Relaxed surfaces of ZnSnAl2N4 (I-42m)

Miller indices refer to the conventional cell with roughly a = 4.5 Å, c = 9.2 Å. A slab's termination, or an adsorbate's site, needn't be the most stable one. Unless it was free, the lattice is the bulk crystal's, which may come from another functional.

A (112) slab (16 Al, 32 N, 8 Sn and 8 Zn atoms), relaxed in r2SCAN with the first 24 atoms held:
64
Lattice="5.6012 0 0 0 12.8488 0 0 0 24.806" pbc="T T F"
Zn 1.917 0 10.5
Al 4.718 1.606 10.5
Sn 1.917 3.212 10.5
Al 4.718 4.818 10.5
Zn 1.917 6.424 10.5
Al 4.718 8.031 10.5
Sn 1.917 9.637 10.5
Al 4.718 11.243 10.5
N 4.635 1.616 12.403
N 4.635 4.808 12.403
N 4.635 8.04 12.403
N 4.635 11.233 12.403
N 2.042 0 12.536
N 2.042 6.424 12.536
N 2.031 3.212 12.552
N 2.031 9.637 12.552
Sn 0.075 0 13.132
Al 2.875 1.606 13.132
Zn 0.075 3.212 13.132
Al 2.875 4.818 13.132
Sn 0.075 6.424 13.132
Al 2.875 8.031 13.132
Zn 0.075 9.637 13.132
Al 2.875 11.243 13.132
N 0.187 0 7.428
N 2.765 1.69 7.419
N 0.252 3.251 7.36
N 0.009 6.424 7.358
N 0.252 9.598 7.36
N 2.765 11.159 7.419
Sn 3.801 0 7.794
Zn 4.052 2.963 7.781
Sn 3.629 6.424 7.793
Zn 4.052 9.886 7.781
Al 0.996 1.617 7.853
Al 0.996 11.232 7.853
Al 0.64 4.851 7.979
Al 0.64 7.997 7.979
N 0.887 4.858 9.847
N 0.887 7.99 9.847
N 0.87 1.601 9.867
N 3.868 6.424 9.916
N 0.87 11.248 9.867
N 3.876 0 9.989
N 3.89 3.238 9.958
N 3.89 9.611 9.958
N 2.816 1.633 15.064
N 2.799 4.786 15.057
N 2.799 8.063 15.057
N 2.816 11.215 15.064
N 0.116 6.424 15.201
N 0.163 0 15.352
N 0.154 3.247 15.413
Zn 3.76 6.424 15.448
N 0.154 9.602 15.413
Zn 3.764 0 15.497
Al 1.04 1.662 15.466
Al 1.04 11.187 15.466
Al 1.056 4.864 15.683
Al 1.056 7.985 15.683
Sn 3.736 3.238 16.274
Sn 3.736 9.611 16.274
N 1.358 5.842 17.573
N 1.358 7.007 17.573

A (102) slab (14 Al, 28 N, 7 Sn and 7 Zn atoms), relaxed in r2SCAN:
56
Lattice="4.5427 0 0 0 12.9138 0 0 0 24.1483" pbc="T T F"
N 3.507 1.537 7.085
N 3.606 8.04 7.212
N 3.4 4.955 7.317
N 3.357 11.435 7.294
Sn 4.419 3.241 7.357
Zn 4.323 9.817 7.371
Al 4.358 12.881 7.435
Al 4.382 6.475 7.521
N 1.171 12.909 8.737
Zn 2.299 1.649 8.808
N 1.206 6.398 8.761
Sn 2.289 8.169 8.761
Al 2.278 11.348 8.77
N 1.187 3.346 8.936
Al 2.291 4.873 8.856
N 1.136 9.843 8.923
N 3.454 4.821 10.37
N 3.401 11.273 10.377
Sn 0.018 0.046 10.473
N 3.421 1.768 10.539
Al 0.023 3.278 10.485
Zn 0.014 6.556 10.476
N 3.413 8.218 10.536
Al 0.007 9.75 10.453
N 1.16 3.219 11.996
N 1.157 9.682 11.978
Al 2.296 1.683 12.088
Sn 2.304 4.924 12.074
Al 2.296 8.165 12.061
Zn 2.294 11.381 12.074
N 1.157 0.165 12.17
N 1.16 6.628 12.152
N 3.413 1.629 13.612
N 3.421 8.079 13.61
Al 0.007 0.097 13.695
Zn 0.014 3.292 13.672
Al 0.023 6.569 13.664
Sn 0.018 9.801 13.675
N 3.454 5.027 13.778
N 3.401 11.488 13.771
N 1.136 0.004 15.226
N 1.187 6.501 15.212
Al 2.291 4.974 15.293
Zn 2.299 8.199 15.34
Sn 2.289 1.679 15.387
N 1.206 3.449 15.387
N 1.171 9.853 15.412
Al 2.278 11.413 15.378
Al 4.382 3.373 16.627
Al 4.358 9.88 16.713
Zn 4.323 0.03 16.777
N 3.4 4.893 16.832
Sn 4.419 6.607 16.792
N 3.606 1.808 16.936
N 3.357 11.327 16.854
N 3.507 8.311 17.063

A (112) slab (8 Al, 16 N, 4 Sn and 4 Zn atoms), relaxed in r2SCAN with the first 16 atoms held:
32
Lattice="5.6012 0 0 0 6.4244 0 0 0 22.903" pbc="T T F"
N 0.876 1.596 9.771
N 0.876 4.828 9.771
N 3.873 0 9.921
N 3.884 3.212 9.905
Zn 1.917 0 10.5
Al 4.718 1.606 10.5
Sn 1.917 3.212 10.5
Al 4.718 4.818 10.5
N 4.635 1.616 12.403
N 4.635 4.808 12.403
N 2.042 0 12.536
N 2.031 3.212 12.552
Sn 0.075 0 13.132
Al 2.875 1.606 13.132
Zn 0.075 3.212 13.132
Al 2.875 4.818 13.132
N 2.722 1.657 7.323
N 2.722 4.767 7.323
N 0.151 0 7.365
N 0.119 3.212 7.44
Zn 3.823 3.212 7.437
Sn 3.781 0 7.751
Al 0.956 1.598 7.817
Al 0.956 4.827 7.817
N 2.81 1.635 15.078
N 2.81 4.79 15.078
N 0.152 0 15.416
N 0.127 3.212 15.424
Zn 3.764 0 15.515
Al 1.035 1.633 15.486
Al 1.035 4.792 15.486
Sn 3.717 3.212 16.3

A (110) slab (8 Al, 16 N, 4 Sn and 4 Zn atoms), relaxed in r2SCAN with the first 16 atoms held:
32
Lattice="5.6012 0 0 -1.9169 5.263 0 0 0 25.5326" pbc="T T F"
Al 2.801 0 10.362
N 2.883 1.903 10.352
Al -0.958 2.631 10.362
N -0.876 4.534 10.372
Zn 0 0 11.968
N -0.125 2.036 11.968
Sn 1.842 2.631 11.968
N 1.728 4.684 11.968
Al 2.801 0 13.574
N 2.883 1.903 13.584
Al -0.958 2.631 13.574
N -0.876 4.534 13.564
Sn 0 0 15.18
N -0.114 2.052 15.18
Zn 1.842 2.631 15.18
N 1.717 4.668 15.18
N 2.945 1.86 7.062
N -0.841 4.51 7.144
Al 2.65 0.134 7.371
Al 4.465 2.727 7.371
Zn 1.866 2.615 8.624
Sn 5.588 0.009 8.727
N -0.08 2.053 8.763
N 1.728 4.635 8.763
N 2.911 1.883 16.819
Al -0.946 2.632 16.819
N -0.864 4.526 16.812
Al 0.888 5.251 16.819
Zn 5.462 0.097 18.209
Sn 1.717 2.719 18.267
N -0.104 1.989 18.354
N 1.779 4.68 18.354

A (111) slab (28 Al, 56 N, 14 Sn and 14 Zn atoms), relaxed in r2SCAN with the first 44 atoms held:
112
Lattice="10.24 0 0 4.0306 12.2003 0 0 0 24.8915" pbc="T T F"
Sn 9.232 0.333 10.592
Zn 10.24 3.383 10.592
Sn 11.248 6.433 10.592
Zn 12.255 9.483 10.592
N 5.758 1.481 11.002
N 6.759 4.533 11.021
N 7.773 7.581 11.002
N 8.775 10.633 11.021
Al 7.176 2.704 11.35
Al 8.184 5.754 11.35
Al 9.191 8.804 11.35
Al 10.199 11.854 11.35
N 2.467 0.866 11.688
N 3.481 3.935 11.688
N 4.482 6.966 11.688
N 5.496 10.035 11.688
Sn 4.112 2.024 12.107
Zn 5.12 5.074 12.107
Sn 6.128 8.125 12.107
Zn 7.135 11.175 12.107
N 9.864 0.124 12.537
N 10.878 3.172 12.518
N 11.879 6.224 12.537
N 12.893 9.272 12.518
Al 1.049 1.345 12.865
Al 2.056 4.395 12.865
Al 3.064 7.445 12.865
Al 4.071 10.495 12.865
N 7.587 2.558 13.204
N 8.601 5.626 13.204
N 9.602 8.658 13.204
N 10.616 11.727 13.204
Zn 8.225 0.666 13.623
Sn 9.232 3.716 13.623
Zn 10.24 6.766 13.623
Sn 11.248 9.816 13.623
N 5.758 4.864 14.034
N 7.773 10.964 14.034
N 4.744 1.816 14.052
N 6.759 7.916 14.052
Al 6.169 3.037 14.381
Al 7.176 6.087 14.381
Al 8.184 9.137 14.381
Al 9.191 12.187 14.381
N 11.646 7.882 7.128
N 12.747 11.107 7.114
Sn 2.955 2.377 7.473
Sn 13.066 9.202 7.598
Zn 2.14 6.369 7.834
Zn 3.999 11.879 7.826
N 6.915 1.137 7.994
N 8.837 7.228 8
N 9.895 10.284 8.013
N 7.797 4.197 8.053
Al 10.13 8.465 8.221
Al 11.199 11.565 8.207
Al 7.925 2.471 8.519
Al 8.871 5.559 8.532
Zn 7.06 7.839 8.597
N 3.533 0.645 8.744
N 5.48 6.663 8.689
N 6.521 9.711 8.698
N 4.433 3.454 8.751
Sn 6.01 4.762 8.915
Sn 8.159 10.844 8.895
Zn 5.3 1.603 8.988
N 1.692 2.805 9.425
N 2.692 5.833 9.541
N 3.679 8.941 9.483
N 4.731 12.005 9.542
Al 4.15 7.118 9.81
Al 5.167 10.116 9.803
Al 2.097 1.041 9.853
Al 3.044 3.997 9.855
N 9.632 5.246 10.248
N 10.659 8.335 10.226
N 11.655 11.361 10.228
N 8.646 2.253 10.261
N 2.468 4.241 14.749
N 3.49 7.329 14.748
N 4.484 10.338 14.748
N 1.467 1.233 14.751
Sn 6.127 11.515 15.142
Zn 3.12 2.35 15.238
Sn 4.113 5.41 15.151
Zn 5.145 8.454 15.242
Al 11.219 4.787 15.643
Al 13.239 10.889 15.645
N 9.874 3.516 15.732
Al 12.223 7.787 15.658
N 11.895 9.611 15.745
N 8.868 0.468 15.774
Al 10.248 1.682 15.768
N 10.883 6.566 15.795
N 6.604 2.862 16.253
N 7.63 5.972 16.256
N 8.618 8.964 16.259
N 9.652 12.068 16.252
Zn 8.065 4.105 16.412
Zn 10.082 10.2 16.417
Al 4.053 0.391 17.103
Al 5.03 3.378 17.109
N 4.772 5.19 17.102
Al 6.057 6.496 17.112
Al 7.042 9.484 17.11
N 6.784 11.299 17.101
Sn 7.218 1 17.167
N 3.743 2.146 17.191
Sn 9.223 7.104 17.185
N 5.757 8.251 17.193
N 0.631 1.58 17.815
N 0.778 1.564 18.901
